Relaxed structures from a DFT study of the Al-terminated θ-CuAl2(110) / 11.5 C atoms per nm² / Al2-terminated θ-CuAl2(110) junction

They can include metastable forms and reference structures, such as a clean host or a free molecule. Learned potentials proposed many of the starting structures, and made any amorphous part.

One of the parted halves (Al29Cu19), relaxed in r2SCAN with the first 21 atoms held:
48
Lattice="8.357 0 0 -4.0471 7.3117 0 0 0 40" pbc="T T F"
Al 3.536 1.273 6.5
Al -0.599 3.71 6.5
Al 3.624 6.147 6.5
Cu 1.425 0.054 7.27
Cu -0.642 1.273 7.27
Cu 5.647 2.492 7.27
Cu 3.58 3.71 7.27
Cu 1.512 4.929 7.27
Cu -0.555 6.147 7.27
Al 5.603 0.054 8.041
Al 1.469 2.492 8.041
Al -2.666 4.929 8.041
Al 0 0 9.392
Al 2.85 0.109 9.392
Al 4.222 2.437 9.392
Al -1.285 2.546 9.392
Al 0.088 4.874 9.392
Al 2.937 4.983 9.392
Al 5.603 0.054 10.744
Al 1.469 2.492 10.744
Al -2.666 4.929 10.744
Cu 1.416 0.054 11.479
Cu -0.646 1.273 11.475
Cu 5.647 2.492 11.473
Cu 3.583 3.71 11.475
Cu 1.521 4.93 11.479
Cu -0.555 6.147 11.501
Al 3.537 1.272 12.239
Al -0.599 3.712 12.24
Al 3.624 6.148 12.291
Al 0.756 1.335 13.565
Al 6.325 1.294 13.58
Al 2.182 3.648 13.564
Al 4.969 3.69 13.58
Al -2.007 6.114 13.564
Al 0.897 6.181 13.564
Al 3.541 1.241 14.985
Al -0.603 3.742 14.986
Al 3.624 6.148 15.175
Cu -0.555 6.148 15.638
Cu 1.431 0.077 15.664
Cu 5.6 0.073 15.679
Cu -0.638 1.319 15.683
Cu 3.576 3.664 15.683
Cu -2.662 4.91 15.68
Cu 1.507 4.907 15.663
Al 1.469 2.492 16.151
Al 5.647 2.492 16.153

One of the parted halves (Al43C7Cu20), relaxed in r2SCAN with the first 27 atoms held:
70
Lattice="8.357 0 0 -4.0471 7.3117 0 0 0 40" pbc="T T F"
Cu 5.771 0.279 26.889
Cu 3.704 1.498 26.889
Cu 1.637 2.717 26.889
Cu -0.431 3.935 26.889
Cu -2.498 5.154 26.889
Cu 3.792 6.372 26.889
Al 1.593 0.279 27.66
Al 5.815 2.717 27.66
Al 1.68 5.154 27.66
Al 4.346 0.225 29.011
Al 7.196 0.334 29.011
Al 0.212 2.662 29.011
Al 3.061 2.771 29.011
Al 4.434 5.099 29.011
Al -1.073 5.208 29.011
Al 1.593 0.279 30.363
Al 5.815 2.717 30.363
Al 1.68 5.154 30.363
Cu 5.771 0.279 31.133
Cu 3.704 1.498 31.133
Cu 1.637 2.717 31.133
Cu -0.431 3.935 31.133
Cu -2.498 5.154 31.133
Cu 3.792 6.372 31.133
Al -0.475 1.498 31.903
Al 3.748 3.935 31.903
Al -0.387 6.372 31.903
C 0.347 5.11 16.724
Al -0.99 3.865 17.243
Al -0.193 6.802 17.294
C -0.874 1.947 17.434
C 2.083 0.187 17.522
Al 1.013 1.761 17.499
Al 6.639 0.259 17.712
Al 1.863 4.737 17.722
Al -3.033 6.024 18.002
C 3.382 5.909 18.337
C 2.255 3.018 18.546
C 4.929 0.721 18.647
C 5.954 4.268 18.637
Al 3.056 1.267 18.894
Al 6.281 2.304 19.082
Al 3.974 4.042 19.1
Al -1.365 4.963 20.308
Al 3.34 6.412 20.342
Al 1.408 3.112 20.366
Al 0.48 7.017 20.419
Cu -0.516 1.551 21.084
Cu 3.671 4.046 21.432
Al 1.685 0.247 21.458
Al 5.772 2.741 21.88
Al 1.672 5.169 22.222
Cu 3.698 1.48 22.402
Cu 5.827 0.304 22.502
Cu -0.435 3.89 22.508
Cu -2.494 5.17 22.561
Cu 1.654 2.668 22.721
Cu 3.867 6.41 22.734
Al -0.47 6.437 23.376
Al -0.45 1.5 23.579
Al 3.816 3.899 23.753
Al 5.118 1.505 24.713
Al -1.83 3.881 24.738
Al 2.308 1.438 24.772
Al 0.974 3.981 24.778
Al 2.357 6.34 24.772
Al -3.107 6.421 24.794
Al -0.387 6.381 26.069
Al -0.479 1.501 26.203
Al 3.745 3.932 26.308

One of the parted halves (Al41C7Cu19), relaxed in r2SCAN with the first 21 atoms held:
67
Lattice="8.357 0 0 -4.0471 7.3117 0 0 0 40" pbc="T T F"
Al 3.536 1.273 6.5
Al -0.599 3.71 6.5
Al 3.624 6.147 6.5
Cu 1.425 0.054 7.27
Cu -0.642 1.273 7.27
Cu 5.647 2.492 7.27
Cu 3.58 3.71 7.27
Cu 1.512 4.929 7.27
Cu -0.555 6.147 7.27
Al 5.603 0.054 8.041
Al 1.469 2.492 8.041
Al -2.666 4.929 8.041
Al 0 0 9.392
Al 2.85 0.109 9.392
Al 4.222 2.437 9.392
Al -1.285 2.546 9.392
Al 0.088 4.874 9.392
Al 2.937 4.983 9.392
Al 5.603 0.054 10.744
Al 1.469 2.492 10.744
Al -2.666 4.929 10.744
Cu 3.563 3.719 11.449
Cu 1.435 0.04 11.48
Cu -0.645 1.238 11.509
Cu 5.622 2.475 11.517
Cu 1.523 4.975 11.511
Cu -0.544 6.172 11.558
Al -0.596 3.699 12.033
Al 3.647 6.141 12.245
Al 3.499 1.301 12.255
Al 0.782 1.377 13.601
Al 6.395 1.41 13.634
Al 2.168 3.647 13.563
Al 4.962 3.812 13.552
Al -2.022 6.194 13.668
Al 0.879 6.201 13.697
Al -0.708 3.904 14.633
Al 3.565 6.024 14.895
Al 3.51 1.167 14.951
Cu 3.61 3.489 15.599
Cu 1.21 0.072 15.726
Cu 5.745 0.265 15.692
Cu -0.583 1.8 15.795
Cu 1.461 4.726 15.785
Cu -0.609 6.119 15.859
Cu 5.583 4.904 16.02
Al 1.817 2.172 16.815
Al 5.495 2.53 16.908
Al -0.385 3.923 17.339
Al 3.226 4.819 17.536
Al 7.701 0.219 17.577
Al 0.996 6.425 17.641
Al -1.816 6.756 17.916
C 2.26 1.421 18.707
C 5.342 2.689 18.861
Al 4.129 1.303 19.219
C -0.035 3.684 19.285
Al 1.786 3.21 19.36
Al 7.07 2.295 19.46
C 3.054 4.602 19.512
C 0.672 6.84 19.533
C 7.655 0.538 19.568
Al 4.93 4.398 19.564
C -2.291 5.902 19.727
Al 1.099 0.341 19.913
Al -0.498 5.402 19.883
Al 2.478 6.384 19.869

One of the parted halves (Al31Cu20), relaxed in r2SCAN with the first 27 atoms held:
51
Lattice="8.357 0 0 -4.0471 7.3117 0 0 0 40" pbc="T T F"
Cu 5.771 0.279 26.889
Cu 3.704 1.498 26.889
Cu 1.637 2.717 26.889
Cu -0.431 3.935 26.889
Cu -2.498 5.154 26.889
Cu 3.792 6.372 26.889
Al 1.593 0.279 27.66
Al 5.815 2.717 27.66
Al 1.68 5.154 27.66
Al 4.346 0.225 29.011
Al 7.196 0.334 29.011
Al 0.212 2.662 29.011
Al 3.061 2.771 29.011
Al 4.434 5.099 29.011
Al -1.073 5.208 29.011
Al 1.593 0.279 30.363
Al 5.815 2.717 30.363
Al 1.68 5.154 30.363
Cu 5.771 0.279 31.133
Cu 3.704 1.498 31.133
Cu 1.637 2.717 31.133
Cu -0.431 3.935 31.133
Cu -2.498 5.154 31.133
Cu 3.792 6.372 31.133
Al -0.475 1.498 31.903
Al 3.748 3.935 31.903
Al -0.387 6.372 31.903
Al 3.763 6.394 20.48
Cu -0.481 1.409 21.312
Cu 3.771 4.057 21.311
Al 5.818 2.722 21.914
Al 1.576 0.289 22.02
Al 1.701 5.151 22.019
Cu 1.641 2.721 22.538
Cu 5.83 0.3 22.569
Cu 3.728 1.552 22.586
Cu -0.448 3.89 22.59
Cu -2.547 5.14 22.577
Cu 3.798 6.374 22.941
Al -0.383 6.378 23.194
Al -0.454 1.533 23.668
Al 3.73 3.902 23.666
Al 2.326 1.501 24.737
Al 5.128 1.52 24.739
Al -1.851 3.915 24.741
Al 0.952 3.938 24.739
Al 2.311 6.307 24.835
Al -3.081 6.443 24.837
Al -0.387 6.373 26.022
Al -0.479 1.506 26.266
Al 3.752 3.929 26.265

One of the parted halves (Al42C7Cu19), relaxed in r2SCAN with the first 21 atoms held:
68
Lattice="8.357 0 0 -4.0471 7.3117 0 0 0 40" pbc="T T F"
Al 3.536 1.273 6.5
Al -0.599 3.71 6.5
Al 3.624 6.147 6.5
Cu 1.425 0.054 7.27
Cu -0.642 1.273 7.27
Cu 5.647 2.492 7.27
Cu 3.58 3.71 7.27
Cu 1.512 4.929 7.27
Cu -0.555 6.147 7.27
Al 5.603 0.054 8.041
Al 1.469 2.492 8.041
Al -2.666 4.929 8.041
Al 0 0 9.392
Al 2.85 0.109 9.392
Al 4.222 2.437 9.392
Al -1.285 2.546 9.392
Al 0.088 4.874 9.392
Al 2.937 4.983 9.392
Al 5.603 0.054 10.744
Al 1.469 2.492 10.744
Al -2.666 4.929 10.744
Cu 1.431 0.059 11.495
Cu -0.643 1.252 11.471
Cu 5.628 2.493 11.522
Cu 3.573 3.712 11.509
Cu 1.526 4.941 11.476
Cu -0.557 6.165 11.499
Al -0.582 3.697 12.075
Al 3.508 1.302 12.295
Al 3.625 6.139 12.261
Al 6.377 1.311 13.55
Al 0.876 6.148 13.54
Al 0.801 1.352 13.59
Al 2.146 3.676 13.648
Al -2.064 6.108 13.551
Al 4.87 3.651 13.677
Al -0.56 3.709 14.668
Al 3.614 6.078 14.959
Al 3.366 1.372 15.069
Cu 5.648 0.107 15.487
Cu -0.628 6.184 15.532
Cu -0.577 1.459 15.705
Cu -2.622 4.837 15.67
Cu 1.356 0.093 15.808
Cu 1.367 4.824 15.84
Cu 3.544 3.736 16.226
Al 5.621 2.454 16.27
Al 1.457 2.414 16.919
Al -0.723 4.313 17.309
Al 0.429 6.986 17.454
Al 4.877 5.905 17.653
Al 7.023 0.541 17.793
Al 2.401 5.176 18.023
Al 3.818 2.221 18.431
C 1.852 2.195 18.967
C -0.745 4.167 19.242
C 4.043 0.173 19.278
Al 2.137 0.311 19.363
Al 0.002 2.462 19.452
C -3.019 6.13 19.565
C 7.186 1.026 19.74
Al 0.35 5.628 19.78
Al 5.831 4.332 19.861
C 2.168 5.245 20.107
Al 3.574 6.539 20.103
Al 5.387 1.292 20.177
C 4.548 2.976 20.22
Al 2.724 3.474 20.289

One of the parted halves (Al30Cu20), relaxed in r2SCAN with the first 27 atoms held:
50
Lattice="8.357 0 0 -4.0471 7.3117 0 0 0 40" pbc="T T F"
Cu 5.771 0.279 26.889
Cu 3.704 1.498 26.889
Cu 1.637 2.717 26.889
Cu -0.431 3.935 26.889
Cu -2.498 5.154 26.889
Cu 3.792 6.372 26.889
Al 1.593 0.279 27.66
Al 5.815 2.717 27.66
Al 1.68 5.154 27.66
Al 4.346 0.225 29.011
Al 7.196 0.334 29.011
Al 0.212 2.662 29.011
Al 3.061 2.771 29.011
Al 4.434 5.099 29.011
Al -1.073 5.208 29.011
Al 1.593 0.279 30.363
Al 5.815 2.717 30.363
Al 1.68 5.154 30.363
Cu 5.771 0.279 31.133
Cu 3.704 1.498 31.133
Cu 1.637 2.717 31.133
Cu -0.431 3.935 31.133
Cu -2.498 5.154 31.133
Cu 3.792 6.372 31.133
Al -0.475 1.498 31.903
Al 3.748 3.935 31.903
Al -0.387 6.372 31.903
Cu -0.461 1.491 21.475
Cu 3.733 3.941 21.475
Al 5.815 2.718 22.048
Al 1.593 0.28 22.168
Al 1.681 5.155 22.167
Cu 5.809 0.312 22.641
Cu 3.714 1.547 22.641
Cu 1.636 2.717 22.575
Cu -0.441 3.888 22.64
Cu -2.535 5.123 22.642
Cu 3.791 6.373 22.576
Al -0.386 6.373 23.319
Al -0.474 1.499 23.757
Al 3.747 3.938 23.757
Al 2.293 1.465 24.769
Al 5.108 1.519 24.776
Al -1.836 3.916 24.776
Al 0.98 3.97 24.769
Al 2.377 6.34 24.769
Al -3.152 6.407 24.769
Al -0.387 6.373 26.069
Al -0.477 1.499 26.318
Al 3.75 3.934 26.318
